Relaxed structures from a DFT study of an adlayer of CHC on Rh(111)

They can include metastable forms and reference structures, such as a clean host or a free molecule. Learned potentials proposed many of the starting structures, and made any amorphous part.

A slab (C14H7Rh64), relaxed in rev-vdW-DF2 with the first 32 atoms held:
85
Lattice="10.7803 0 0 -5.3901 9.336 0 0 0 25" pbc="T T F"
Rh 0 1.556 6
Rh 2.695 1.556 6
Rh 5.39 1.556 6
Rh 8.085 1.556 6
Rh -1.347 3.89 6
Rh 1.347 3.89 6
Rh 4.043 3.89 6
Rh 6.738 3.89 6
Rh -2.695 6.224 6
Rh 0 6.224 6
Rh 2.695 6.224 6
Rh 5.39 6.224 6
Rh -4.043 8.558 6
Rh -1.348 8.558 6
Rh 1.348 8.558 6
Rh 4.043 8.558 6
Rh 1.347 0.778 8.2
Rh 4.043 0.778 8.2
Rh 6.738 0.778 8.2
Rh 9.433 0.778 8.2
Rh 0 3.112 8.2
Rh 2.695 3.112 8.2
Rh 5.39 3.112 8.2
Rh 8.085 3.112 8.2
Rh -1.347 5.446 8.2
Rh 1.347 5.446 8.2
Rh 4.043 5.446 8.2
Rh 6.738 5.446 8.2
Rh -2.695 7.78 8.2
Rh 0 7.78 8.2
Rh 2.695 7.78 8.2
Rh 5.39 7.78 8.2
Rh 6.759 2.359 10.347
Rh 9.404 2.356 10.32
Rh 1.308 7.006 10.34
Rh 4.077 7.013 10.326
Rh -0.003 9.302 10.316
Rh 1.355 2.295 10.398
Rh 4.075 2.357 10.392
Rh -0.01 4.65 10.4
Rh 2.661 4.687 10.399
Rh 5.39 4.682 10.389
Rh 8.068 4.694 10.367
Rh -4.014 7.011 10.372
Rh -1.357 6.974 10.37
Rh -2.67 9.331 10.385
Rh 5.402 9.307 10.351
Rh 2.7 9.334 10.506
Rh 5.715 1.34 12.464
Rh -0.338 1.4 12.465
Rh -1.427 3.829 12.508
Rh 5.376 6.287 12.496
Rh 2.695 6.645 12.465
Rh -1.268 8.533 12.496
Rh 2.971 1.575 12.725
Rh 1.21 3.681 12.725
Rh 6.589 3.818 12.721
Rh 3.903 4.144 12.737
Rh 0.123 6.148 12.734
Rh -4.001 8.736 12.71
Rh -2.697 6.229 13.111
Rh 4.21 8.455 13.424
Rh 8.096 1.727 13.601
C 1.113 1.911 13.628
C 4.545 2.37 13.613
C 2.431 5.125 13.629
Rh 1.177 8.55 13.625
C 8.014 4.431 13.949
C 6.544 7.198 13.925
C -1.11 7.095 13.954
C 1.733 0.807 14.199
C 5.191 3.449 14.204
C 1.169 5.135 14.21
C 8.742 3.402 14.52
C 5.279 7.079 14.472
C -0.628 8.266 14.514
C 2.938 9.209 14.598
C 7.281 0.505 15.135
H 1.979 0.561 15.235
H 5.276 3.776 15.243
H 0.841 5.027 15.247
H -1.36 3.408 15.379
H 4.92 6.539 15.352
H -1.005 8.847 15.361
H 6.852 0.765 16.1

A slab (C14H7Rh64), relaxed in rev-vdW-DF2 with the first 32 atoms held:
85
Lattice="10.7803 0 0 -5.3901 9.336 0 0 0 25" pbc="T T F"
Rh 0 1.556 6
Rh 2.695 1.556 6
Rh 5.39 1.556 6
Rh 8.085 1.556 6
Rh -1.347 3.89 6
Rh 1.347 3.89 6
Rh 4.043 3.89 6
Rh 6.738 3.89 6
Rh -2.695 6.224 6
Rh 0 6.224 6
Rh 2.695 6.224 6
Rh 5.39 6.224 6
Rh -4.043 8.558 6
Rh -1.348 8.558 6
Rh 1.348 8.558 6
Rh 4.043 8.558 6
Rh 1.347 0.778 8.2
Rh 4.043 0.778 8.2
Rh 6.738 0.778 8.2
Rh 9.433 0.778 8.2
Rh 0 3.112 8.2
Rh 2.695 3.112 8.2
Rh 5.39 3.112 8.2
Rh 8.085 3.112 8.2
Rh -1.347 5.446 8.2
Rh 1.347 5.446 8.2
Rh 4.043 5.446 8.2
Rh 6.738 5.446 8.2
Rh -2.695 7.78 8.2
Rh 0 7.78 8.2
Rh 2.695 7.78 8.2
Rh 5.39 7.78 8.2
Rh 4.048 7.039 10.34
Rh -2.674 9.326 10.349
Rh 8.079 0.004 10.447
Rh 4.05 2.325 10.362
Rh 6.749 2.328 10.399
Rh 9.423 2.321 10.394
Rh 1.342 2.35 10.354
Rh -0.006 4.674 10.39
Rh 2.675 4.675 10.381
Rh 5.382 4.683 10.355
Rh 8.072 4.679 10.364
Rh -4.02 7.014 10.365
Rh -1.355 6.991 10.362
Rh 1.336 7.016 10.352
Rh -5.385 9.329 10.383
Rh 0.019 9.316 10.36
Rh -1.348 3.882 12.509
Rh 5.332 6.235 12.505
Rh 2.711 6.266 12.487
Rh -1.335 8.597 12.522
Rh -0.007 1.546 12.587
Rh 2.746 1.545 12.553
Rh 5.405 1.459 12.566
Rh 4.002 3.96 12.594
Rh -0.076 6.249 12.64
Rh -3.993 8.612 12.586
Rh 6.647 3.915 12.676
Rh 4.13 8.529 12.839
Rh 1.343 4.011 12.862
Rh 8.091 1.645 12.976
Rh -2.77 6.221 13.487
Rh 1.225 8.489 13.621
C 1.389 2.358 13.842
C 5.193 2.773 13.908
C 8.086 4.345 14.023
C 1.527 6.559 13.999
C 6.409 7.248 13.985
C -1.225 7.224 14.052
C 8.468 0.025 14.175
C 1.386 1.047 14.198
C 8.71 3.147 14.321
C 5.191 4.039 14.315
C 0.897 5.364 14.325
C 5.057 7.326 14.276
C -0.609 8.368 14.53
C 7.469 0.582 14.854
H 1.369 0.526 15.156
H -1.492 2.854 15.204
H 5.26 4.645 15.213
H 0.383 5.087 15.25
H 4.507 7.027 15.173
H -0.931 9.002 15.361
H 7.196 1.058 15.79

A slab (C14H7Rh64), relaxed in rev-vdW-DF2 with the first 32 atoms held:
85
Lattice="10.7803 0 0 -5.3901 9.336 0 0 0 25" pbc="T T F"
Rh 0 1.556 6
Rh 2.695 1.556 6
Rh 5.39 1.556 6
Rh 8.085 1.556 6
Rh -1.347 3.89 6
Rh 1.347 3.89 6
Rh 4.043 3.89 6
Rh 6.738 3.89 6
Rh -2.695 6.224 6
Rh 0 6.224 6
Rh 2.695 6.224 6
Rh 5.39 6.224 6
Rh -4.043 8.558 6
Rh -1.348 8.558 6
Rh 1.348 8.558 6
Rh 4.043 8.558 6
Rh 1.347 0.778 8.2
Rh 4.043 0.778 8.2
Rh 6.738 0.778 8.2
Rh 9.433 0.778 8.2
Rh 0 3.112 8.2
Rh 2.695 3.112 8.2
Rh 5.39 3.112 8.2
Rh 8.085 3.112 8.2
Rh -1.347 5.446 8.2
Rh 1.347 5.446 8.2
Rh 4.043 5.446 8.2
Rh 6.738 5.446 8.2
Rh -2.695 7.78 8.2
Rh 0 7.78 8.2
Rh 2.695 7.78 8.2
Rh 5.39 7.78 8.2
Rh -1.36 2.356 10.35
Rh 5.39 4.697 10.347
Rh -0.014 9.288 10.313
Rh 1.359 2.331 10.39
Rh 4.07 2.334 10.356
Rh 6.744 2.34 10.357
Rh -2.701 4.685 10.366
Rh 0.003 4.657 10.391
Rh 2.667 4.668 10.361
Rh -4.027 7.015 10.383
Rh -1.356 6.972 10.362
Rh 1.337 7.01 10.357
Rh 4.052 7.048 10.356
Rh -5.382 9.33 10.382
Rh -2.678 9.326 10.393
Rh 8.072 0.011 10.49
Rh 5.704 1.222 12.497
Rh -0.098 1.539 12.489
Rh -1.433 3.925 12.54
Rh 4.022 3.998 12.502
Rh 2.669 6.229 12.482
Rh 5.322 6.235 12.506
Rh -1.324 8.498 12.522
Rh 6.608 3.776 12.645
Rh 2.93 1.563 12.693
Rh -0.043 6.145 12.668
Rh -3.993 8.694 12.765
Rh 1.326 3.84 12.88
Rh 4.117 8.53 12.955
Rh 8.176 1.555 13.142
Rh -2.801 6.117 13.43
C 4.544 2.306 13.576
Rh 1.192 8.305 13.722
C 1.243 2.054 13.786
C 8.01 3.341 13.974
C -1.251 7.124 14.019
C 6.409 7.176 14.021
C 5.143 3.434 14.122
C 1.541 6.381 14.059
C 1.762 0.843 14.244
C 5.06 7.206 14.321
C 0.96 5.165 14.363
C -2.211 4.473 14.518
C 2.603 9.28 14.468
C 9.225 0.469 14.595
C -0.644 8.231 14.576
H 5.222 3.822 15.141
H 2.076 0.543 15.249
H 4.503 6.888 15.207
H 0.47 4.874 15.297
H 9.896 0.773 15.394
H -1.599 4.559 15.42
H -0.996 8.864 15.395

A slab (C16H8Rh64), relaxed in rev-vdW-DF2 with the first 32 atoms held:
88
Lattice="10.7803 0 0 -5.3901 9.336 0 0 0 25" pbc="T T F"
Rh 0 1.556 6
Rh 2.695 1.556 6
Rh 5.39 1.556 6
Rh 8.085 1.556 6
Rh -1.347 3.89 6
Rh 1.347 3.89 6
Rh 4.043 3.89 6
Rh 6.738 3.89 6
Rh -2.695 6.224 6
Rh 0 6.224 6
Rh 2.695 6.224 6
Rh 5.39 6.224 6
Rh -4.043 8.558 6
Rh -1.348 8.558 6
Rh 1.348 8.558 6
Rh 4.043 8.558 6
Rh 1.347 0.778 8.2
Rh 4.043 0.778 8.2
Rh 6.738 0.778 8.2
Rh 9.433 0.778 8.2
Rh 0 3.112 8.2
Rh 2.695 3.112 8.2
Rh 5.39 3.112 8.2
Rh 8.085 3.112 8.2
Rh -1.347 5.446 8.2
Rh 1.347 5.446 8.2
Rh 4.043 5.446 8.2
Rh 6.738 5.446 8.2
Rh -2.695 7.78 8.2
Rh 0 7.78 8.2
Rh 2.695 7.78 8.2
Rh 5.39 7.78 8.2
Rh 6.746 2.341 10.343
Rh 1.331 7.003 10.346
Rh -0.005 9.286 10.316
Rh 2.713 0.003 10.377
Rh 8.072 0.006 10.434
Rh 1.372 2.348 10.364
Rh 9.422 2.329 10.366
Rh 4.062 2.36 10.373
Rh 0 4.664 10.389
Rh 2.698 4.673 10.412
Rh 5.391 4.689 10.382
Rh 8.07 4.689 10.372
Rh -4.038 7.012 10.395
Rh -1.365 6.982 10.35
Rh 4.042 7.034 10.351
Rh 5.393 9.328 10.373
Rh 5.785 1.127 12.493
Rh -0.037 1.521 12.496
Rh -1.361 3.852 12.496
Rh 2.598 6.306 12.504
Rh 5.239 6.255 12.52
Rh -1.351 8.509 12.527
Rh 2.921 1.574 12.616
Rh 6.549 3.737 12.612
Rh -0.128 6.169 12.665
Rh -4.007 8.715 12.701
Rh 1.301 3.889 12.874
Rh 4.012 8.554 12.899
Rh 8.218 1.624 12.959
Rh 3.929 4.12 13.089
Rh -2.897 6.134 13.258
C 4.525 2.081 13.548
C 1.41 2.147 13.775
C 7.951 4.258 13.906
C 6.344 7.242 13.938
C -1.369 7.096 14.014
Rh 1.131 8.27 13.961
C 5.367 3.015 14.133
C 1.425 6.344 14.061
C 0.992 0.905 14.206
C 8.287 0.112 14.282
C 8.666 3.149 14.326
C 0.761 5.155 14.336
C 5.006 7.322 14.299
C -0.803 8.187 14.636
C 3.585 4.617 14.935
H 0.67 0.556 15.191
H -1.553 2.958 15.245
H 5.62 3.149 15.186
H 0.215 4.875 15.241
H 4.481 6.988 15.197
H -1.242 8.811 15.421
C 2.151 9.228 15.363
C 3.447 4.821 16.136
H 7.454 0.139 16.418
H 3.282 5.028 17.174

A slab (C16H8Rh64), relaxed in rev-vdW-DF2 with the first 32 atoms held:
88
Lattice="10.7803 0 0 -5.3901 9.336 0 0 0 25" pbc="T T F"
Rh 0 1.556 6
Rh 2.695 1.556 6
Rh 5.39 1.556 6
Rh 8.085 1.556 6
Rh -1.347 3.89 6
Rh 1.347 3.89 6
Rh 4.043 3.89 6
Rh 6.738 3.89 6
Rh -2.695 6.224 6
Rh 0 6.224 6
Rh 2.695 6.224 6
Rh 5.39 6.224 6
Rh -4.043 8.558 6
Rh -1.348 8.558 6
Rh 1.348 8.558 6
Rh 4.043 8.558 6
Rh 1.347 0.778 8.2
Rh 4.043 0.778 8.2
Rh 6.738 0.778 8.2
Rh 9.433 0.778 8.2
Rh 0 3.112 8.2
Rh 2.695 3.112 8.2
Rh 5.39 3.112 8.2
Rh 8.085 3.112 8.2
Rh -1.347 5.446 8.2
Rh 1.347 5.446 8.2
Rh 4.043 5.446 8.2
Rh 6.738 5.446 8.2
Rh -2.695 7.78 8.2
Rh 0 7.78 8.2
Rh 2.695 7.78 8.2
Rh 5.39 7.78 8.2
Rh 6.744 2.349 10.336
Rh 1.33 7.008 10.337
Rh 4.041 7.044 10.336
Rh -0.025 9.281 10.314
Rh 1.376 2.328 10.384
Rh 4.067 2.346 10.375
Rh 9.419 2.339 10.35
Rh -0.002 4.654 10.383
Rh 2.683 4.672 10.4
Rh 5.386 4.694 10.369
Rh 8.068 4.691 10.362
Rh -4.034 7.013 10.383
Rh -1.36 6.977 10.357
Rh -2.668 9.332 10.4
Rh 5.393 9.326 10.379
Rh 8.052 0.016 10.47
Rh 5.819 1.051 12.524
Rh -0.075 1.53 12.493
Rh -1.39 3.845 12.501
Rh 2.584 6.35 12.486
Rh 5.251 6.296 12.486
Rh 6.569 3.74 12.589
Rh -1.315 8.443 12.567
Rh -0.09 6.123 12.655
Rh -3.983 8.755 12.715
Rh 3.121 1.561 12.785
Rh 1.333 3.841 12.828
Rh 3.948 4.144 12.817
Rh 4.051 8.577 12.941
Rh 8.217 1.61 13.079
Rh -2.902 6.111 13.2
C 5.111 2.728 13.494
C 1.334 2.086 13.712
C 7.923 4.253 13.925
C 6.38 7.25 13.91
C -1.347 6.977 14.003
C 4.685 1.599 14.139
C 1.456 6.3 14.072
Rh 1.15 8.219 14.057
C 1.754 0.861 14.207
C 0.83 5.087 14.318
C 5.052 7.324 14.299
C 8.317 0.09 14.366
C 8.652 3.168 14.373
C 3.762 4.459 14.736
C -0.782 8.02 14.698
H 1.949 0.559 15.241
H 4.68 1.276 15.178
H 0.289 4.782 15.218
H 4.546 6.966 15.2
H -1.552 3.024 15.292
H -1.257 8.573 15.516
C 2.246 9.084 15.46
C 3.722 4.56 15.957
H 2.262 9.186 16.543
H 3.664 4.682 17.019

A slab (C16H8Rh64), relaxed in rev-vdW-DF2 with the first 32 atoms held:
88
Lattice="10.7803 0 0 -5.3901 9.336 0 0 0 25" pbc="T T F"
Rh 0 1.556 6
Rh 2.695 1.556 6
Rh 5.39 1.556 6
Rh 8.085 1.556 6
Rh -1.347 3.89 6
Rh 1.347 3.89 6
Rh 4.043 3.89 6
Rh 6.738 3.89 6
Rh -2.695 6.224 6
Rh 0 6.224 6
Rh 2.695 6.224 6
Rh 5.39 6.224 6
Rh -4.043 8.558 6
Rh -1.348 8.558 6
Rh 1.348 8.558 6
Rh 4.043 8.558 6
Rh 1.347 0.778 8.2
Rh 4.043 0.778 8.2
Rh 6.738 0.778 8.2
Rh 9.433 0.778 8.2
Rh 0 3.112 8.2
Rh 2.695 3.112 8.2
Rh 5.39 3.112 8.2
Rh 8.085 3.112 8.2
Rh -1.347 5.446 8.2
Rh 1.347 5.446 8.2
Rh 4.043 5.446 8.2
Rh 6.738 5.446 8.2
Rh -2.695 7.78 8.2
Rh 0 7.78 8.2
Rh 2.695 7.78 8.2
Rh 5.39 7.78 8.2
Rh 6.743 2.335 10.346
Rh 1.333 7.006 10.34
Rh 4.051 7.037 10.345
Rh -0.015 9.279 10.31
Rh 2.718 0.008 10.386
Rh 1.367 2.347 10.362
Rh 9.416 2.332 10.375
Rh 4.061 2.354 10.369
Rh -0.003 4.668 10.385
Rh 2.687 4.681 10.39
Rh 5.393 4.678 10.391
Rh 8.066 4.687 10.377
Rh -4.034 7.014 10.383
Rh -1.364 6.982 10.354
Rh -5.388 9.331 10.377
Rh 8.065 0.008 10.45
Rh 5.782 1.171 12.492
Rh -0.018 1.522 12.503
Rh -1.348 3.863 12.499
Rh 2.604 6.342 12.487
Rh 5.277 6.261 12.499
Rh -1.318 8.521 12.529
Rh 2.99 1.582 12.65
Rh 6.553 3.707 12.702
Rh -0.101 6.184 12.669
Rh -3.969 8.729 12.71
Rh 1.312 3.901 12.847
Rh 3.943 4.113 12.815
Rh 4.046 8.555 12.908
Rh 8.267 1.624 13.048
Rh -2.869 6.122 13.275
C 4.559 2.376 13.564
C 1.45 2.166 13.756
C 7.989 4.248 13.948
C 6.376 7.243 13.937
C -1.346 7.105 14.015
Rh 1.158 8.292 13.97
C 1.458 6.37 14.061
C 1.051 0.922 14.202
C 5.792 2.38 14.166
C 8.34 0.09 14.336
C 0.822 5.167 14.332
C 5.038 7.318 14.29
C 8.774 3.177 14.353
C -0.778 8.201 14.633
C 3.81 4.521 14.72
H 0.747 0.583 15.196
H 6.153 2.301 15.19
H -1.391 3.026 15.244
H 0.29 4.877 15.243
H 4.51 6.966 15.179
H -1.216 8.819 15.423
C 2.242 9.118 15.418
C 3.761 4.648 15.938
H 2.218 9.217 16.5
H 3.709 4.793 16.998

A slab (C16H8Rh64), relaxed in rev-vdW-DF2 with the first 32 atoms held:
88
Lattice="10.7803 0 0 -5.3901 9.336 0 0 0 25" pbc="T T F"
Rh 0 1.556 6
Rh 2.695 1.556 6
Rh 5.39 1.556 6
Rh 8.085 1.556 6
Rh -1.347 3.89 6
Rh 1.347 3.89 6
Rh 4.043 3.89 6
Rh 6.738 3.89 6
Rh -2.695 6.224 6
Rh 0 6.224 6
Rh 2.695 6.224 6
Rh 5.39 6.224 6
Rh -4.043 8.558 6
Rh -1.348 8.558 6
Rh 1.348 8.558 6
Rh 4.043 8.558 6
Rh 1.347 0.778 8.2
Rh 4.043 0.778 8.2
Rh 6.738 0.778 8.2
Rh 9.433 0.778 8.2
Rh 0 3.112 8.2
Rh 2.695 3.112 8.2
Rh 5.39 3.112 8.2
Rh 8.085 3.112 8.2
Rh -1.347 5.446 8.2
Rh 1.347 5.446 8.2
Rh 4.043 5.446 8.2
Rh 6.738 5.446 8.2
Rh -2.695 7.78 8.2
Rh 0 7.78 8.2
Rh 2.695 7.78 8.2
Rh 5.39 7.78 8.2
Rh 6.746 2.341 10.343
Rh 1.332 7.003 10.346
Rh -0.005 9.286 10.316
Rh 2.713 0.003 10.377
Rh 8.071 0.006 10.435
Rh 1.372 2.348 10.363
Rh 9.423 2.329 10.366
Rh 4.062 2.361 10.372
Rh 0 4.664 10.389
Rh 2.697 4.673 10.412
Rh 5.391 4.689 10.382
Rh 8.07 4.689 10.372
Rh -4.038 7.012 10.395
Rh -1.365 6.981 10.35
Rh 4.042 7.034 10.351
Rh 5.393 9.328 10.373
Rh 5.787 1.125 12.493
Rh -0.038 1.521 12.495
Rh -1.361 3.852 12.497
Rh 2.599 6.306 12.504
Rh 5.24 6.255 12.521
Rh -1.351 8.509 12.527
Rh 2.92 1.573 12.614
Rh 6.551 3.737 12.612
Rh -0.126 6.169 12.666
Rh -4.007 8.715 12.701
Rh 1.301 3.889 12.873
Rh 4.012 8.554 12.901
Rh 8.218 1.624 12.963
Rh 3.93 4.118 13.086
Rh -2.896 6.134 13.259
C 4.526 2.079 13.544
C 1.41 2.147 13.773
C 7.951 4.258 13.907
C 6.344 7.242 13.939
C -1.368 7.095 14.015
Rh 1.132 8.27 13.963
C 5.367 3.013 14.13
C 1.427 6.345 14.061
C 0.992 0.905 14.205
C 8.288 0.112 14.285
C 8.668 3.151 14.328
C 0.765 5.155 14.335
C 5.007 7.321 14.3
C -0.802 8.187 14.636
C 3.585 4.615 14.933
H 0.67 0.556 15.19
H -1.55 2.962 15.247
H 5.62 3.146 15.183
H 0.222 4.873 15.242
H 4.482 6.984 15.197
H -1.241 8.811 15.421
C 2.152 9.227 15.365
C 3.446 4.818 16.134
H 7.454 0.137 16.421
H 3.28 5.021 17.172

A slab (C18H9Rh64), relaxed in rev-vdW-DF2 with the first 32 atoms held:
91
Lattice="10.7803 0 0 -5.3901 9.336 0 0 0 25" pbc="T T F"
Rh 0 1.556 6
Rh 2.695 1.556 6
Rh 5.39 1.556 6
Rh 8.085 1.556 6
Rh -1.347 3.89 6
Rh 1.347 3.89 6
Rh 4.043 3.89 6
Rh 6.738 3.89 6
Rh -2.695 6.224 6
Rh 0 6.224 6
Rh 2.695 6.224 6
Rh 5.39 6.224 6
Rh -4.043 8.558 6
Rh -1.348 8.558 6
Rh 1.348 8.558 6
Rh 4.043 8.558 6
Rh 1.347 0.778 8.2
Rh 4.043 0.778 8.2
Rh 6.738 0.778 8.2
Rh 9.433 0.778 8.2
Rh 0 3.112 8.2
Rh 2.695 3.112 8.2
Rh 5.39 3.112 8.2
Rh 8.085 3.112 8.2
Rh -1.347 5.446 8.2
Rh 1.347 5.446 8.2
Rh 4.043 5.446 8.2
Rh 6.738 5.446 8.2
Rh -2.695 7.78 8.2
Rh 0 7.78 8.2
Rh 2.695 7.78 8.2
Rh 5.39 7.78 8.2
Rh 6.722 2.276 10.322
Rh -2.674 4.667 10.33
Rh 5.404 4.681 10.328
Rh 0.015 0.01 10.369
Rh 2.677 0.008 10.362
Rh 5.374 0.007 10.375
Rh 8.077 0.002 10.373
Rh 4.061 2.328 10.373
Rh 9.435 2.315 10.377
Rh 1.355 2.358 10.391
Rh 0.021 4.693 10.367
Rh 2.703 4.685 10.388
Rh -4.031 7.003 10.391
Rh -1.362 7.006 10.4
Rh 1.347 7.006 10.415
Rh 4.054 7.023 10.408
Rh 6.821 3.634 12.424
Rh 2.663 1.664 12.539
Rh -1.305 3.897 12.521
Rh 4.051 3.86 12.518
Rh 1.32 8.698 12.544
Rh 5.492 6.153 12.647
Rh 4.04 8.724 12.632
Rh 0.034 1.66 12.664
Rh -2.707 6.036 12.746
Rh -1.381 8.767 12.67
Rh 1.394 3.974 12.753
Rh 2.778 6.317 12.791
Rh -0.127 6.46 12.762
Rh 8.168 1.614 13.748
C 5.576 4.466 13.662
Rh -4.019 8.418 13.689
C 4.222 7.184 13.824
Rh 5.177 1.765 13.859
C 1.14 5.714 13.924
C 8.059 3.528 13.985
C -0.145 0.312 14.086
C 2.822 0.363 14.066
C -2.303 7.381 14.059
C 6.624 0.261 14.202
C 0.509 2.891 14.295
C -2.188 4.754 14.288
C -0.953 7.526 14.317
C 2.21 5.091 14.4
C 4.918 3.643 14.547
C 5.42 7.06 14.538
C 9.39 0.336 14.67
C 3.383 1.455 14.659
C 6.628 1.131 15.216
H -1.624 5.055 15.174
H -0.428 7.847 15.218
H 2.642 4.782 15.344
H 2.929 2.063 15.448
H 5.619 6.489 15.449
C 0.413 2.913 15.534
H 4.425 3.898 15.491
H 3.675 9.082 15.535
H 6.74 1.209 16.293
H 0.228 2.896 16.59

A slab (C18H9Rh64), relaxed in rev-vdW-DF2 with the first 32 atoms held:
91
Lattice="10.7803 0 0 -5.3901 9.336 0 0 0 25" pbc="T T F"
Rh 0 1.556 6
Rh 2.695 1.556 6
Rh 5.39 1.556 6
Rh 8.085 1.556 6
Rh -1.347 3.89 6
Rh 1.347 3.89 6
Rh 4.043 3.89 6
Rh 6.738 3.89 6
Rh -2.695 6.224 6
Rh 0 6.224 6
Rh 2.695 6.224 6
Rh 5.39 6.224 6
Rh -4.043 8.558 6
Rh -1.348 8.558 6
Rh 1.348 8.558 6
Rh 4.043 8.558 6
Rh 1.347 0.778 8.2
Rh 4.043 0.778 8.2
Rh 6.738 0.778 8.2
Rh 9.433 0.778 8.2
Rh 0 3.112 8.2
Rh 2.695 3.112 8.2
Rh 5.39 3.112 8.2
Rh 8.085 3.112 8.2
Rh -1.347 5.446 8.2
Rh 1.347 5.446 8.2
Rh 4.043 5.446 8.2
Rh 6.738 5.446 8.2
Rh -2.695 7.78 8.2
Rh 0 7.78 8.2
Rh 2.695 7.78 8.2
Rh 5.39 7.78 8.2
Rh 6.722 2.28 10.333
Rh -2.683 4.666 10.326
Rh 5.396 4.685 10.328
Rh 0.019 0.009 10.369
Rh 2.681 0.004 10.367
Rh 5.38 0.008 10.376
Rh 8.079 0 10.376
Rh 1.359 2.348 10.372
Rh 4.058 2.33 10.38
Rh 9.434 2.313 10.375
Rh 0.02 4.693 10.363
Rh 2.696 4.693 10.39
Rh -4.033 7.005 10.39
Rh -1.365 7.007 10.386
Rh 1.344 7.008 10.416
Rh 4.043 7.021 10.422
Rh 6.795 3.649 12.439
Rh 2.66 1.677 12.547
Rh -1.335 3.89 12.505
Rh 4.007 3.887 12.516
Rh 5.499 6.155 12.636
Rh 1.324 8.699 12.552
Rh 4.059 8.758 12.635
Rh 0.037 1.677 12.664
Rh 1.324 3.984 12.678
Rh -2.695 6.051 12.73
Rh -0.079 6.391 12.728
Rh -1.347 8.755 12.67
Rh 2.781 6.382 12.904
C 5.528 4.473 13.668
Rh -3.975 8.429 13.685
Rh 8.172 1.633 13.752
C 4.303 7.227 13.816
Rh 5.167 1.806 13.865
C 8.046 3.545 13.99
C 1.197 5.541 13.973
C -2.242 7.38 14.043
C -0.111 0.326 14.086
C 2.863 0.362 14.064
C 6.625 0.289 14.196
C 0.583 2.916 14.287
C -2.188 4.768 14.28
C -0.885 7.48 14.292
C 4.813 3.685 14.541
C 5.485 7.081 14.542
C 9.419 0.362 14.666
C 3.394 1.456 14.675
C 2.143 5.917 14.796
C 6.618 1.153 15.215
H -1.616 5.066 15.162
H -0.344 7.777 15.193
H 4.253 3.96 15.441
H 5.672 6.49 15.443
H 2.929 2.049 15.467
C 0.493 2.938 15.525
H 3.706 9.112 15.536
H 2.546 5.969 15.798
H 6.73 1.223 16.292
H 0.361 2.912 16.589

A slab (C18H9Rh64), relaxed in rev-vdW-DF2 with the first 32 atoms held:
91
Lattice="10.7803 0 0 -5.3901 9.336 0 0 0 25" pbc="T T F"
Rh 0 1.556 6
Rh 2.695 1.556 6
Rh 5.39 1.556 6
Rh 8.085 1.556 6
Rh -1.347 3.89 6
Rh 1.347 3.89 6
Rh 4.043 3.89 6
Rh 6.738 3.89 6
Rh -2.695 6.224 6
Rh 0 6.224 6
Rh 2.695 6.224 6
Rh 5.39 6.224 6
Rh -4.043 8.558 6
Rh -1.348 8.558 6
Rh 1.348 8.558 6
Rh 4.043 8.558 6
Rh 1.347 0.778 8.2
Rh 4.043 0.778 8.2
Rh 6.738 0.778 8.2
Rh 9.433 0.778 8.2
Rh 0 3.112 8.2
Rh 2.695 3.112 8.2
Rh 5.39 3.112 8.2
Rh 8.085 3.112 8.2
Rh -1.347 5.446 8.2
Rh 1.347 5.446 8.2
Rh 4.043 5.446 8.2
Rh 6.738 5.446 8.2
Rh -2.695 7.78 8.2
Rh 0 7.78 8.2
Rh 2.695 7.78 8.2
Rh 5.39 7.78 8.2
Rh 6.724 2.269 10.332
Rh -2.685 4.667 10.342
Rh -0.038 4.668 10.329
Rh 2.764 4.664 10.294
Rh 5.431 4.681 10.331
Rh 0.01 0 10.371
Rh 2.682 0.013 10.38
Rh 5.379 0.001 10.382
Rh 4.062 2.313 10.408
Rh 9.415 2.304 10.382
Rh 1.357 2.364 10.375
Rh -4.023 7.013 10.389
Rh -1.36 7 10.401
Rh 1.352 6.988 10.437
Rh 4.04 7.003 10.449
Rh 2.687 9.322 10.372
Rh 6.863 3.64 12.437
Rh 1.414 4.354 12.399
Rh 4.059 3.93 12.49
Rh -0.044 1.576 12.574
Rh 5.545 6.19 12.639
Rh 1.33 8.743 12.563
Rh 2.637 1.777 12.717
Rh -2.672 6.041 12.732
Rh 4.025 8.694 12.681
Rh -1.364 8.814 12.686
Rh -1.177 3.921 12.781
Rh -0.076 6.494 12.803
Rh 2.829 6.424 13.041
C 1.26 2.86 13.575
C 5.583 4.489 13.631
Rh -3.962 8.491 13.688
Rh 8.161 1.634 13.854
Rh 5.192 1.834 13.893
C 4.384 7.201 13.907
C 7.996 3.564 14.048
C -2.244 7.413 14.013
C -0.158 0.298 14.096
C 2.893 0.373 14.141
C 1.169 5.71 14.083
C 6.616 0.299 14.223
C 0.029 2.956 14.176
C -0.908 7.554 14.333
C -2.276 4.81 14.357
C 4.852 3.727 14.52
C 5.597 7.09 14.576
C 9.392 0.32 14.718
C 3.461 1.445 14.773
C 2.116 5.897 14.945
H -0.293 2.791 15.206
C 6.602 1.143 15.264
H -1.82 5.159 15.288
H -0.408 7.866 15.252
H 4.285 4.037 15.403
H 5.841 6.48 15.449
H 3.04 1.989 15.627
H 3.712 9.048 15.583
H 2.524 5.891 15.944
H 6.667 1.167 16.348
